Relaxed surfaces of CaIrZn3 (P4/nmm)

Miller indices refer to the conventional cell with roughly a = 6.2 Å, c = 5.1 Å. A slab's termination, or an adsorbate's site, needn't be the most stable one. Unless it was free, the lattice is the bulk crystal's, which may come from another functional.

A (101) slab with Cl added as an adsorbate (12 Ca, 1 Cl, 12 Ir and 36 Zn atoms), relaxed in RPBE with the first 32 atoms held:
61
Lattice="6.3044 0 0 0 16.3368 0 0 0 27.0462" pbc="T T F"
Zn 1.576 10.67 6.16
Zn 0.14 15.512 6.482
Zn 3.012 15.512 6.482
Zn 1.576 1.424 6.59
Ca 4.728 1.907 7.599
Ca 4.728 9.948 7.609
Zn 3.224 4.927 7.947
Zn 6.232 4.927 7.947
Zn 3.234 13.016 8.012
Zn 6.223 13.016 8.012
Ir 4.728 15.043 8.195
Ir 1.576 3.071 8.433
Ir 4.728 6.896 8.401
Ir 1.576 11.161 8.537
Ca 1.576 7.779 9.122
Ca 1.576 15.862 9.379
Zn 4.728 0.232 10.144
Zn 4.728 8.489 10.212
Zn 1.576 4.792 10.344
Zn 0.087 2.485 10.366
Zn 3.065 2.485 10.366
Zn 0.054 10.592 10.432
Zn 3.099 10.592 10.432
Zn 1.576 12.859 10.493
Ca 4.728 5.415 11.016
Ca 4.728 13.473 11.182
Ir 4.728 2.02 12.176
Zn 0 0.088 12.273
Zn 3.152 0.088 12.273
Zn 0 8.257 12.273
Zn 3.152 8.257 12.273
Ir 4.728 10.189 12.281
Ir 1.6 6.332 12.256
Ir 1.557 14.493 12.365
Ca 1.607 3.033 13.359
Ca 1.519 11.106 13.517
Zn 4.76 3.697 14.008
Zn 0.007 5.891 14.112
Zn 3.167 5.891 14.184
Zn 4.686 11.744 14.196
Zn 3.219 14.052 14.158
Zn 6.19 14.06 14.191
Zn 1.562 7.99 14.367
Zn 1.57 16.301 14.392
Ca 4.717 0.728 15.158
Ca 4.651 8.747 15.362
Ir 4.805 5.363 15.997
Ir 1.471 9.688 16.091
Ir 4.66 13.487 16.11
Ir 1.645 1.5 16.338
Zn 0.155 3.543 16.512
Zn 3.099 3.577 16.528
Zn 3.027 11.607 16.594
Zn 6.278 11.624 16.612
Ca 1.623 14.643 16.951
Ca 1.104 6.841 17.228
Zn 4.764 15.145 17.936
Zn 6.221 1.04 18.041
Zn 3.342 1.066 18.078
Zn 4.113 6.035 18.206
Cl 2.399 6.677 19.656

A (101) slab with Cl added as an adsorbate (12 Ca, 1 Cl, 12 Ir and 36 Zn atoms), relaxed in RPBE with the first 32 atoms held:
61
Lattice="6.3044 0 0 0 16.3368 0 0 0 27.0462" pbc="T T F"
Zn 1.576 10.67 6.16
Zn 0.14 15.512 6.482
Zn 3.012 15.512 6.482
Zn 1.576 1.424 6.59
Ca 4.728 1.907 7.599
Ca 4.728 9.948 7.609
Zn 3.224 4.927 7.947
Zn 6.232 4.927 7.947
Zn 3.234 13.016 8.012
Zn 6.223 13.016 8.012
Ir 4.728 15.043 8.195
Ir 1.576 3.071 8.433
Ir 4.728 6.896 8.401
Ir 1.576 11.161 8.537
Ca 1.576 7.779 9.122
Ca 1.576 15.862 9.379
Zn 4.728 0.232 10.144
Zn 4.728 8.489 10.212
Zn 1.576 4.792 10.344
Zn 0.087 2.485 10.366
Zn 3.065 2.485 10.366
Zn 0.054 10.592 10.432
Zn 3.099 10.592 10.432
Zn 1.576 12.859 10.493
Ca 4.728 5.415 11.016
Ca 4.728 13.473 11.182
Ir 4.728 2.02 12.176
Zn 0 0.088 12.273
Zn 3.152 0.088 12.273
Zn 0 8.257 12.273
Zn 3.152 8.257 12.273
Ir 4.728 10.189 12.281
Ir 1.576 6.333 12.251
Ir 1.576 14.491 12.373
Ca 1.576 3.055 13.368
Ca 1.576 11.099 13.532
Zn 4.728 3.703 14.009
Zn 3.192 5.915 14.116
Zn 6.264 5.915 14.116
Zn 4.728 11.712 14.218
Zn 3.241 14.04 14.184
Zn 6.216 14.04 14.184
Zn 1.576 8.009 14.341
Zn 1.576 16.304 14.396
Ca 4.728 0.733 15.15
Ca 4.728 8.692 15.471
Ir 4.728 5.406 16.01
Ir 1.576 9.63 16.134
Ir 4.728 13.455 16.115
Ir 1.576 1.53 16.321
Zn 0.084 3.576 16.536
Zn 3.068 3.576 16.536
Zn 0.063 11.591 16.604
Zn 3.09 11.591 16.604
Ca 1.576 6.641 17.031
Ca 1.576 14.632 16.952
Zn 4.728 15.143 17.92
Zn 3.283 1.055 18.042
Zn 6.174 1.055 18.042
Zn 4.728 5.824 18.393
Cl 4.728 6.321 20.514

A (101) slab with OH added as an adsorbate (12 Ca, 1 H, 12 Ir, 1 O and 36 Zn atoms), relaxed in RPBE with the first 32 atoms held:
62
Lattice="6.3044 0 0 0 16.3368 0 0 0 27.0462" pbc="T T F"
Zn 1.576 10.67 6.16
Zn 0.14 15.512 6.482
Zn 3.012 15.512 6.482
Zn 1.576 1.424 6.59
Ca 4.728 1.907 7.599
Ca 4.728 9.948 7.609
Zn 3.224 4.927 7.947
Zn 6.232 4.927 7.947
Zn 3.234 13.016 8.012
Zn 6.223 13.016 8.012
Ir 4.728 15.043 8.195
Ir 1.576 3.071 8.433
Ir 4.728 6.896 8.401
Ir 1.576 11.161 8.537
Ca 1.576 7.779 9.122
Ca 1.576 15.862 9.379
Zn 4.728 0.232 10.144
Zn 4.728 8.489 10.212
Zn 1.576 4.792 10.344
Zn 0.087 2.485 10.366
Zn 3.065 2.485 10.366
Zn 0.054 10.592 10.432
Zn 3.099 10.592 10.432
Zn 1.576 12.859 10.493
Ca 4.728 5.415 11.016
Ca 4.728 13.473 11.182
Ir 4.728 2.02 12.176
Zn 0 0.088 12.273
Zn 3.152 0.088 12.273
Zn 0 8.257 12.273
Zn 3.152 8.257 12.273
Ir 4.728 10.189 12.281
Ir 1.609 6.332 12.257
Ir 1.552 14.494 12.361
Ca 1.62 3.038 13.359
Ca 1.506 11.103 13.511
Zn 4.776 3.684 14.012
Zn 0.011 5.89 14.103
Zn 3.187 5.892 14.184
Zn 4.676 11.76 14.185
Zn 3.21 14.055 14.154
Zn 6.189 14.063 14.193
Zn 1.564 7.979 14.386
Zn 1.57 16.306 14.39
Ca 4.717 0.71 15.161
Ca 4.644 8.779 15.325
Ir 4.829 5.343 15.992
Ir 1.447 9.705 16.084
Ir 4.648 13.501 16.108
Ir 1.663 1.481 16.353
Zn 0.171 3.521 16.514
Zn 3.133 3.547 16.524
Zn 3.01 11.621 16.576
Zn 6.265 11.643 16.609
Ca 1.632 14.651 16.95
Ca 0.965 6.88 17.29
Zn 4.773 15.136 17.952
Zn 6.233 1.031 18.054
Zn 3.363 1.058 18.092
Zn 3.953 6.078 18.118
O 2.32 6.628 19.079
H 2.266 6.414 20.021

A (101) slab with OH added as an adsorbate (12 Ca, 1 H, 12 Ir, 1 O and 36 Zn atoms), relaxed in RPBE with the first 32 atoms held:
62
Lattice="6.3044 0 0 0 16.3368 0 0 0 27.0462" pbc="T T F"
Zn 1.576 10.67 6.16
Zn 0.14 15.512 6.482
Zn 3.012 15.512 6.482
Zn 1.576 1.424 6.59
Ca 4.728 1.907 7.599
Ca 4.728 9.948 7.609
Zn 3.224 4.927 7.947
Zn 6.232 4.927 7.947
Zn 3.234 13.016 8.012
Zn 6.223 13.016 8.012
Ir 4.728 15.043 8.195
Ir 1.576 3.071 8.433
Ir 4.728 6.896 8.401
Ir 1.576 11.161 8.537
Ca 1.576 7.779 9.122
Ca 1.576 15.862 9.379
Zn 4.728 0.232 10.144
Zn 4.728 8.489 10.212
Zn 1.576 4.792 10.344
Zn 0.087 2.485 10.366
Zn 3.065 2.485 10.366
Zn 0.054 10.592 10.432
Zn 3.099 10.592 10.432
Zn 1.576 12.859 10.493
Ca 4.728 5.415 11.016
Ca 4.728 13.473 11.182
Ir 4.728 2.02 12.176
Zn 0 0.088 12.273
Zn 3.152 0.088 12.273
Zn 0 8.257 12.273
Zn 3.152 8.257 12.273
Ir 4.728 10.189 12.281
Ir 1.543 6.333 12.283
Ir 1.597 14.492 12.364
Ca 1.587 3.046 13.374
Ca 1.645 11.053 13.496
Zn 4.756 3.632 14.019
Zn 3.211 5.883 14.045
Zn 4.782 11.865 14.076
Zn 6.251 5.88 14.194
Zn 3.223 14.062 14.238
Zn 6.287 14.068 14.207
Zn 1.553 7.927 14.444
Zn 1.583 16.307 14.408
Ca 4.733 0.685 15.187
Ca 4.807 9.116 15.306
Ir 4.615 5.236 15.964
Ir 4.801 13.433 16.109
Ir 1.713 9.528 16.252
Ir 1.514 1.437 16.406
Zn 0.248 11.636 16.485
Zn 3.057 11.671 16.489
Zn 0.017 3.479 16.554
Zn 2.948 3.502 16.652
Zn 3.031 7.122 16.69
Ca 1.531 14.676 16.997
Ca 0.046 6.93 17.523
O 4.854 8.514 17.603
Zn 4.697 15.076 17.949
Zn 3.261 1.001 18.101
Zn 6.091 1.031 18.124
H 4.465 9.208 18.156

A (101) slab (12 Ca, 12 Ir and 36 Zn atoms), relaxed in RPBE with the first 32 atoms held:
60
Lattice="6.3044 0 0 0 16.3368 0 0 0 27.0462" pbc="T T F"
Zn 1.576 10.67 6.16
Zn 0.14 15.512 6.482
Zn 3.012 15.512 6.482
Zn 1.576 1.424 6.59
Ca 4.728 1.907 7.599
Ca 4.728 9.948 7.609
Zn 3.224 4.927 7.947
Zn 6.232 4.927 7.947
Zn 3.234 13.016 8.012
Zn 6.223 13.016 8.012
Ir 4.728 15.043 8.195
Ir 1.576 3.071 8.433
Ir 4.728 6.896 8.401
Ir 1.576 11.161 8.537
Ca 1.576 7.779 9.122
Ca 1.576 15.862 9.379
Zn 4.728 0.232 10.144
Zn 4.728 8.489 10.212
Zn 1.576 4.792 10.344
Zn 0.087 2.485 10.366
Zn 3.065 2.485 10.366
Zn 0.054 10.592 10.432
Zn 3.099 10.592 10.432
Zn 1.576 12.859 10.493
Ca 4.728 5.415 11.016
Ca 4.728 13.473 11.182
Ir 4.728 2.02 12.176
Zn 0 0.088 12.273
Zn 3.152 0.088 12.273
Zn 0 8.257 12.273
Zn 3.152 8.257 12.273
Ir 4.728 10.189 12.281
Ir 1.575 6.324 12.267
Ir 1.578 14.493 12.371
Ca 1.575 3.033 13.355
Ca 1.58 11.104 13.53
Zn 4.728 3.659 14.051
Zn 3.185 5.91 14.128
Zn 6.269 5.908 14.132
Zn 4.731 11.713 14.211
Zn 3.246 14.029 14.18
Zn 6.214 14.029 14.176
Zn 1.575 8.025 14.331
Zn 1.577 16.278 14.401
Ca 4.729 0.66 15.165
Ca 4.727 8.722 15.425
Ir 4.725 5.357 16.013
Ir 1.584 9.621 16.14
Ir 4.735 13.441 16.116
Ir 1.572 1.472 16.346
Zn 0.085 3.506 16.521
Zn 3.059 3.505 16.522
Zn 0.065 11.573 16.609
Zn 3.1 11.575 16.611
Ca 1.57 14.598 16.945
Ca 1.58 6.598 16.953
Zn 4.722 15.092 17.952
Zn 3.286 1.001 18.059
Zn 6.161 1.004 18.059
Zn 4.743 5.857 18.387
